Relaxed structures from a DFT study of Be on Ga's site at the perfect screw dislocation in GaP (F-43m)

They can include metastable forms and reference structures, such as a clean host or a free molecule. Learned potentials proposed many of the starting structures, and made any amorphous part.

The defect in the dipole's cell (BeGa287P288, charge +1), relaxed in r2SCAN:
576
Lattice="20.4179 -18.8984 1.9269 19.8643 18.8984 -1.9277 0 0 15.4207" pbc="T T T"
Ga 28.947 9.837 -0.947
P 13.308 8.986 -0.712
P 26.708 9.092 -0.733
Ga 13.304 6.625 -0.642
Ga 15.532 9.788 -0.571
Ga 24.452 13.033 -0.578
P 17.795 5.89 -0.48
P 24.48 5.954 -0.547
Ga 20.014 6.7 -0.468
P 20.007 9.06 -0.509
Ga 22.231 9.867 -0.55
P 15.53 12.15 -0.538
P 22.224 12.228 -0.49
Ga 17.751 12.958 -0.455
Ga 17.822 3.533 -0.339
P 17.729 15.318 -0.313
Ga 19.942 16.138 -0.287
P 13.643 -0.486 0.048
Ga 15.793 0.367 -0.037
Ga 39.15 0.388 0.023
P 19.869 18.492 -0.032
Ga 5.565 0.458 0.097
P 24.736 -3.489 0.39
Ga 13.578 -2.842 0.369
P 5.475 2.805 0.37
Ga 34.589 3.475 0.39
Ga 26.96 -2.653 0.467
P 32.355 2.642 0.525
Ga 7.7 3.553 0.61
Ga 11.351 -6.053 0.738
P 11.396 -3.735 0.661
P 7.701 5.925 0.714
P 29.217 -6.671 0.822
Ga 30.081 6.672 0.841
P 30.082 9.035 0.93
Ga 9.932 6.669 1.032
P 9.937 9.038 0.955
P 9.091 -6.702 1.067
Ga 31.431 -5.889 1.149
Ga 27.806 3.586 1.138
P 27.842 5.938 1.138
P 31.399 -3.477 1.232
Ga 12.175 9.787 1.165
Ga 25.589 9.882 1.231
P 12.238 2.678 1.297
P 14.437 5.858 1.328
P 25.591 12.248 1.304
Ga 6.769 -2.664 1.449
Ga 16.662 6.658 1.424
Ga 23.358 6.732 1.389
P 16.655 9.02 1.373
P 23.358 9.092 1.362
Ga 18.879 9.826 1.419
Ga 14.401 12.937 1.373
P 4.556 -3.502 1.516
Ga 33.652 -2.796 1.524
P 10.305 -0.554 1.504
P 25.604 2.822 1.511
Ga 14.452 3.495 1.472
P 21.138 5.922 1.468
P 18.869 12.186 1.467
Ga 21.091 12.996 1.461
P 18.947 2.743 1.624
Ga 21.156 3.563 1.603
P 21.059 15.353 1.613
P 33.48 -0.443 1.818
Ga 12.442 0.353 1.848
Ga 25.65 0.483 1.802
P 23.472 -0.372 1.92
Ga 2.198 0.421 1.924
Ga 19.03 0.39 1.904
Ga 35.75 0.363 1.924
P 16.827 -0.434 1.953
P 6.688 -0.326 2.004
P 19.224 -16.155 2.196
Ga 21.441 -15.337 2.214
P 21.35 -3.54 2.211
Ga 16.888 -2.791 2.193
P 21.416 -12.977 2.349
P 14.675 -3.606 2.316
Ga 23.566 -2.724 2.251
P 35.722 2.71 2.277
Ga 4.362 3.584 2.309
Ga 16.939 -12.247 2.387
Ga 23.639 -12.173 2.424
P 16.933 -9.884 2.441
Ga 19.159 -9.075 2.397
P 19.152 -6.712 2.351
Ga 14.684 -5.965 2.442
Ga 21.374 -5.902 2.359
P 14.708 -13.057 2.475
P 23.637 -9.808 2.455
P 25.865 -6.638 2.521
Ga 10.198 -2.802 2.498
Ga 12.457 -9.113 2.643
Ga 25.862 -9.004 2.587
P 28.113 -3.476 2.553
P 8.825 2.884 2.624
Ga 31.259 3.481 2.589
P 12.461 -6.758 2.663
Ga 28.103 -5.867 2.7
P 31.218 5.85 2.703
Ga 8.745 0.563 2.896
Ga 28.951 9.847 2.906
P 11.078 5.87 3.025
P 32.595 -6.747 3.072
Ga 7.965 -5.864 3.054
P 28.974 2.863 3.059
Ga 11.078 3.497 3.123
Ga 26.713 6.715 3.107
P 13.297 9.02 3.143
P 26.716 9.08 3.121
P 7.988 -3.488 3.217
Ga 13.306 6.651 3.213
Ga 30.317 -2.839 3.256
P 24.482 5.953 3.311
P 20.003 9.052 3.345
Ga 15.527 9.8 3.282
Ga 22.227 9.861 3.305
P 15.52 12.163 3.314
Ga 24.448 13.025 3.27
P 34.806 -3.599 3.425
Ga 24.483 3.601 3.443
P 17.787 5.879 3.374
Ga 20.008 6.692 3.387
P 22.222 12.221 3.362
Ga 17.744 12.966 3.4
Ga 3.409 -2.725 3.501
P 15.588 2.702 3.458
Ga 17.808 3.518 3.517
P 17.715 15.328 3.542
Ga 37.024 -2.788 3.552
P 22.28 2.778 3.55
Ga 19.931 16.144 3.571
Ga 28.698 0.709 3.744
P 3.266 -0.379 3.832
P 20.16 -0.405 3.847
P 36.954 -0.431 3.787
Ga 15.632 0.356 3.822
Ga 22.351 0.426 3.814
Ga 39.165 0.389 3.84
P 19.846 18.499 3.832
P 13.386 -0.46 3.921
P 26.697 -0.371 3.85
Ga 5.448 0.425 3.917
Ga 32.596 0.384 3.914
P 22.564 -16.123 4.119
P 18.012 -3.581 4.133
Ga 20.223 -2.761 4.108
Ga 18.088 -15.379 4.151
Ga 13.526 -2.81 4.223
P 5.487 2.796 4.226
P 18.064 -13.018 4.295
Ga 20.29 -12.208 4.284
P 20.281 -9.845 4.327
P 22.497 -6.677 4.313
Ga 18.032 -5.941 4.272
P 24.689 -3.509 4.252
Ga 34.61 3.504 4.269
P 24.759 -12.955 4.358
Ga 13.592 -12.273 4.448
Ga 15.814 -9.11 4.385
Ga 22.507 -9.041 4.367
P 15.811 -6.75 4.354
Ga 24.722 -5.877 4.408
Ga 26.914 -2.733 4.372
P 30.481 -0.584 4.401
P 32.386 2.693 4.443
Ga 26.984 -12.17 4.531
P 13.589 -9.916 4.522
P 26.983 -9.811 4.538
P 11.28 -3.512 4.496
Ga 7.69 3.67 4.506
Ga 11.3 -5.907 4.586
P 7.684 6.001 4.583
P 29.229 -6.704 4.683
Ga 30.085 6.666 4.698
Ga 29.22 -9.068 4.759
P 9.941 9.045 4.814
P 30.081 9.03 4.778
P 9.082 -6.683 4.926
Ga 9.937 6.68 4.887
Ga 31.49 -6.061 5.003
P 27.844 5.929 5.01
P 31.536 -3.734 5.092
Ga 27.808 3.579 5.133
Ga 12.178 9.785 5.055
Ga 25.58 9.88 5.076
P 12.226 2.63 5.182
P 14.43 5.841 5.179
Ga 23.353 6.729 5.247
P 16.652 9.017 5.223
P 23.353 9.087 5.217
P 25.577 12.239 5.158
Ga 14.407 12.926 5.245
Ga 6.787 -2.701 5.277
Ga 14.445 3.47 5.335
P 21.135 5.92 5.322
Ga 16.656 6.651 5.278
Ga 18.878 9.826 5.272
P 18.871 12.188 5.317
Ga 21.095 13 5.312
P 4.562 -3.515 5.364
Ga 33.725 -2.84 5.378
P 25.594 2.802 5.381
Ga 8.717 0.52 5.515
P 18.945 2.742 5.475
Ga 21.154 3.562 5.46
P 21.068 15.361 5.461
P 33.785 -0.482 5.704
P 16.825 -0.441 5.748
Ga 19.02 0.387 5.726
P 6.578 -0.375 5.792
P 23.427 -0.379 5.795
Ga 2.192 0.421 5.808
Ga 35.941 0.368 5.784
Ga 25.602 0.463 5.754
Ga 12.355 0.317 5.917
P 19.223 -16.157 6.044
Ga 16.879 -2.795 6.033
Ga 21.44 -15.343 6.063
P 14.668 -3.613 6.138
P 21.337 -3.545 6.075
Ga 23.548 -2.73 6.126
P 35.76 2.708 6.132
Ga 4.358 3.583 6.149
P 21.416 -12.983 6.201
Ga 16.945 -12.237 6.247
P 19.148 -6.712 6.212
Ga 21.369 -5.906 6.22
P 14.718 -13.038 6.346
Ga 23.639 -12.179 6.279
P 16.934 -9.878 6.302
P 23.63 -9.818 6.31
Ga 19.159 -9.073 6.255
Ga 14.681 -5.973 6.282
Ga 25.859 -9.034 6.439
P 25.851 -6.67 6.372
P 28.094 -3.539 6.397
P 8.821 2.759 6.414
Ga 12.455 -9.116 6.465
P 12.453 -6.757 6.458
Ga 28.084 -5.907 6.549
Ga 31.183 3.505 6.494
Ga 10.198 -2.896 6.565
P 31.208 5.869 6.572
P 30.466 -0.62 6.66
Ga 28.946 9.835 6.761
Ga 7.945 -5.878 6.92
Ga 30.349 -2.949 6.929
P 10.293 -0.572 6.909
P 11.065 5.863 6.877
P 32.596 -6.753 6.993
P 28.963 2.739 7.003
Ga 11.039 3.496 6.952
Ga 26.695 6.744 6.96
P 13.308 8.984 6.999
P 26.706 9.095 6.968
P 7.949 -3.516 7.102
Ga 13.304 6.624 7.068
Ga 15.533 9.786 7.14
Ga 24.45 13.033 7.128
P 17.794 5.889 7.229
P 24.477 5.948 7.165
Ga 20.014 6.699 7.243
P 20.005 9.06 7.2
Ga 22.23 9.868 7.16
P 15.531 12.148 7.174
P 22.222 12.229 7.219
P 34.812 -3.612 7.316
Ga 3.421 -2.716 7.35
P 15.614 2.709 7.319
Ga 24.481 3.593 7.318
Ga 17.752 12.958 7.256
Ga 37.025 -2.794 7.424
P 22.271 2.777 7.409
Ga 17.822 3.531 7.373
P 17.731 15.317 7.399
Ga 19.944 16.138 7.424
Ga 32.532 0.322 7.567
P 3.345 -0.367 7.692
P 20.107 -0.404 7.707
P 26.71 -0.381 7.697
P 36.97 -0.44 7.705
Ga 15.796 0.366 7.674
Ga 22.302 0.424 7.681
Ga 39.165 0.389 7.728
P 19.87 18.493 7.682
P 13.645 -0.486 7.758
Ga 5.564 0.458 7.807
P 22.558 -16.121 7.977
Ga 18.108 -15.367 8.008
P 17.99 -3.576 7.988
Ga 20.201 -2.76 7.965
Ga 28.849 0.515 7.971
P 18.075 -13.011 8.149
Ga 20.297 -12.205 8.138
Ga 18.019 -5.937 8.129
P 24.696 -3.522 8.104
Ga 13.579 -2.842 8.079
P 5.474 2.804 8.081
Ga 34.595 3.477 8.11
P 24.76 -12.954 8.216
P 20.284 -9.846 8.181
Ga 15.805 -9.102 8.242
Ga 22.508 -9.043 8.223
P 15.797 -6.741 8.211
P 22.498 -6.682 8.169
Ga 26.915 -2.711 8.207
Ga 13.582 -12.251 8.311
Ga 24.722 -5.883 8.261
P 32.371 2.634 8.262
Ga 7.7 3.552 8.321
Ga 26.98 -12.153 8.416
P 13.572 -9.885 8.379
P 26.984 -9.797 8.408
Ga 11.351 -6.054 8.448
P 11.396 -3.736 8.37
P 7.7 5.923 8.426
P 29.224 -6.689 8.54
Ga 29.226 -9.06 8.621
Ga 30.079 6.69 8.562
P 30.084 9.05 8.642
Ga 9.932 6.665 8.744
P 9.938 9.032 8.669
P 9.09 -6.704 8.774
Ga 31.449 -5.935 8.877
Ga 27.824 3.666 8.922
P 27.828 5.997 8.855
Ga 12.179 9.775 8.885
Ga 25.586 9.889 8.936
P 31.439 -3.545 8.975
P 12.238 2.678 9.008
P 14.437 5.858 9.039
P 25.59 12.252 9.01
Ga 16.662 6.658 9.135
Ga 23.357 6.734 9.102
P 16.655 9.02 9.085
P 23.357 9.093 9.071
Ga 18.879 9.826 9.13
Ga 14.406 12.927 9.089
P 4.554 -3.501 9.225
Ga 33.68 -2.819 9.237
Ga 6.768 -2.664 9.158
P 10.306 -0.554 9.213
P 25.625 2.797 9.228
Ga 14.452 3.495 9.184
P 21.137 5.922 9.179
P 18.869 12.187 9.179
Ga 21.09 12.996 9.172
P 18.946 2.743 9.338
Ga 21.155 3.563 9.322
P 21.058 15.354 9.325
P 33.561 -0.466 9.538
P 23.411 -0.38 9.641
Ga 2.199 0.421 9.636
Ga 12.444 0.353 9.558
Ga 19.027 0.391 9.629
Ga 25.588 0.431 9.575
Ga 35.799 0.362 9.634
P 16.825 -0.433 9.67
P 6.686 -0.326 9.714
P 19.228 -16.155 9.906
Ga 21.444 -15.336 9.924
P 21.333 -3.548 9.922
Ga 16.887 -2.79 9.907
P 14.675 -3.604 10.027
Ga 23.543 -2.729 9.968
P 35.736 2.708 9.989
Ga 4.362 3.585 10.02
P 21.416 -12.977 10.059
Ga 16.941 -12.247 10.099
Ga 23.639 -12.174 10.135
Ga 19.157 -9.077 10.108
P 19.146 -6.716 10.062
Ga 21.366 -5.907 10.071
P 14.712 -13.055 10.19
P 16.932 -9.884 10.152
P 23.635 -9.81 10.166
P 25.863 -6.644 10.229
Ga 14.685 -5.962 10.153
P 28.127 -3.488 10.25
Ga 10.199 -2.801 10.207
Ga 25.86 -9.008 10.298
P 8.825 2.884 10.335
Ga 31.223 3.506 10.315
Ga 12.46 -9.106 10.356
P 12.462 -6.752 10.373
Ga 28.101 -5.868 10.406
P 31.226 5.873 10.417
Ga 8.745 0.562 10.606
Ga 28.888 0.573 10.557
Ga 28.951 9.859 10.618
P 11.078 5.869 10.738
P 32.602 -6.766 10.803
Ga 7.965 -5.862 10.762
P 28.968 2.896 10.8
Ga 11.078 3.496 10.834
Ga 26.701 6.754 10.825
P 26.711 9.108 10.833
P 7.989 -3.486 10.926
Ga 30.345 -2.82 10.946
Ga 13.306 6.648 10.928
P 13.298 9.016 10.861
P 24.482 5.954 11.019
Ga 15.529 9.798 10.997
Ga 22.228 9.862 11.015
P 15.521 12.161 11.032
Ga 24.45 13.024 10.981
P 34.815 -3.61 11.147
Ga 24.495 3.595 11.142
P 17.787 5.88 11.086
Ga 20.008 6.693 11.098
P 20.004 9.053 11.056
P 22.223 12.222 11.073
Ga 17.744 12.965 11.114
Ga 3.408 -2.726 11.212
P 15.588 2.703 11.17
Ga 17.808 3.519 11.23
Ga 37.028 -2.792 11.268
P 22.287 2.78 11.264
P 17.714 15.326 11.26
Ga 19.93 16.143 11.286
P 3.265 -0.38 11.544
P 36.961 -0.435 11.514
P 26.844 -0.315 11.485
Ga 15.632 0.358 11.537
P 13.386 -0.458 11.633
P 20.166 -0.402 11.575
Ga 5.447 0.426 11.628
Ga 22.36 0.428 11.555
Ga 32.617 0.361 11.587
Ga 39.169 0.388 11.56
P 19.844 18.498 11.551
P 22.565 -16.123 11.83
P 18.014 -3.578 11.847
Ga 20.225 -2.758 11.825
Ga 18.096 -15.376 11.862
P 24.697 -3.499 11.948
Ga 13.527 -2.808 11.935
P 30.485 -0.559 11.875
P 5.487 2.797 11.938
P 18.069 -13.015 12.006
Ga 20.293 -12.205 11.995
P 20.283 -9.843 12.037
P 22.5 -6.672 12.022
Ga 18.034 -5.937 11.985
Ga 26.907 -2.662 12.017
Ga 34.607 3.503 11.976
P 24.759 -12.954 12.069
Ga 15.818 -9.105 12.096
Ga 22.509 -9.036 12.077
P 15.814 -6.746 12.066
Ga 24.725 -5.865 12.112
P 32.39 2.682 12.132
Ga 13.596 -12.261 12.16
Ga 26.984 -12.17 12.242
P 13.594 -9.906 12.234
P 26.983 -9.81 12.249
P 11.281 -3.508 12.207
Ga 7.69 3.671 12.217
Ga 11.302 -5.902 12.297
P 7.684 6.002 12.294
P 29.226 -6.702 12.391
Ga 30.08 6.686 12.404
Ga 29.219 -9.065 12.47
P 9.939 9.049 12.525
P 30.084 9.047 12.489
P 9.082 -6.673 12.637
Ga 9.936 6.683 12.598
Ga 31.484 -6.051 12.72
P 27.839 5.968 12.713
P 31.526 -3.728 12.801
Ga 27.825 3.622 12.781
Ga 12.175 9.792 12.769
Ga 25.58 9.885 12.796
P 12.225 2.63 12.893
P 14.432 5.84 12.892
P 16.654 9.016 12.936
P 23.354 9.089 12.927
P 25.577 12.242 12.873
Ga 6.788 -2.701 12.987
Ga 14.445 3.47 13.047
P 21.136 5.922 13.033
Ga 16.657 6.652 12.99
Ga 23.355 6.731 12.953
Ga 18.879 9.825 12.983
P 18.873 12.188 13.029
Ga 14.401 12.932 12.958
Ga 21.097 12.999 13.024
P 4.563 -3.516 13.075
Ga 33.711 -2.845 13.088
P 25.622 2.819 13.077
Ga 8.717 0.52 13.225
P 18.946 2.743 13.187
Ga 21.156 3.564 13.167
P 21.069 15.36 13.172
P 33.762 -0.488 13.415
Ga 19.024 0.389 13.446
Ga 25.747 0.474 13.416
P 6.579 -0.375 13.502
P 16.828 -0.439 13.463
P 23.529 -0.358 13.502
Ga 2.19 0.42 13.522
Ga 35.92 0.364 13.503
Ga 12.353 0.318 13.628
Ga 16.882 -2.792 13.746
P 19.226 -16.157 13.756
Ga 21.442 -15.342 13.775
P 21.36 -3.532 13.786
Ga 23.577 -2.71 13.83
P 35.757 2.707 13.839
P 21.418 -12.981 13.913
P 19.157 -6.705 13.923
Ga 21.38 -5.894 13.93
P 14.671 -3.61 13.851
Ga 4.359 3.584 13.86
Ga 16.947 -12.235 13.957
Ga 23.64 -12.175 13.99
P 16.939 -9.874 14.012
P 23.632 -9.814 14.02
Ga 19.164 -9.067 13.966
Ga 14.684 -5.968 13.993
P 14.721 -13.037 14.054
Ga 25.859 -9.026 14.148
P 25.852 -6.662 14.076
P 28.077 -3.521 14.064
P 30.347 -0.523 14.135
P 8.821 2.76 14.124
Ga 12.458 -9.108 14.176
P 12.456 -6.75 14.169
Ga 28.079 -5.884 14.247
Ga 31.177 3.501 14.158
Ga 10.198 -2.895 14.277
P 31.206 5.867 14.269
Ga 7.945 -5.876 14.633
Ga 30.304 -2.853 14.572
P 10.291 -0.571 14.62
P 28.95 2.73 14.625
P 11.065 5.865 14.587
P 32.591 -6.744 14.707
Be 28.687 0.642 14.746
Ga 11.038 3.497 14.663
Ga 26.705 6.74 14.673
P 7.949 -3.514 14.814
P 34.799 -3.606 15.032
P 15.614 2.709 15.03
Ga 24.481 3.601 14.992
Ga 37.014 -2.793 15.138
Ga 3.422 -2.717 15.061
P 22.277 2.778 15.114
Ga 32.435 0.33 15.223
P 3.347 -0.368 15.403
P 20.142 -0.398 15.414
P 36.949 -0.439 15.426
P 26.928 -0.3 15.436
Ga 22.352 0.424 15.374
P 22.558 -16.121 15.689
Ga 18.106 -15.367 15.718
P 18.001 -3.571 15.698
Ga 20.215 -2.754 15.672
Ga 20.299 -12.201 15.848
Ga 18.025 -5.933 15.838
P 18.076 -13.01 15.86
P 24.761 -12.952 15.927
P 20.29 -9.839 15.892
Ga 22.515 -9.031 15.933
P 15.801 -6.739 15.921
P 22.513 -6.666 15.879
Ga 13.58 -12.252 16.015
Ga 15.807 -9.101 15.952
Ga 24.741 -5.859 15.967
Ga 26.981 -12.149 16.126
P 13.573 -9.885 16.087
P 26.985 -9.791 16.116
Ga 29.226 -9.047 16.329
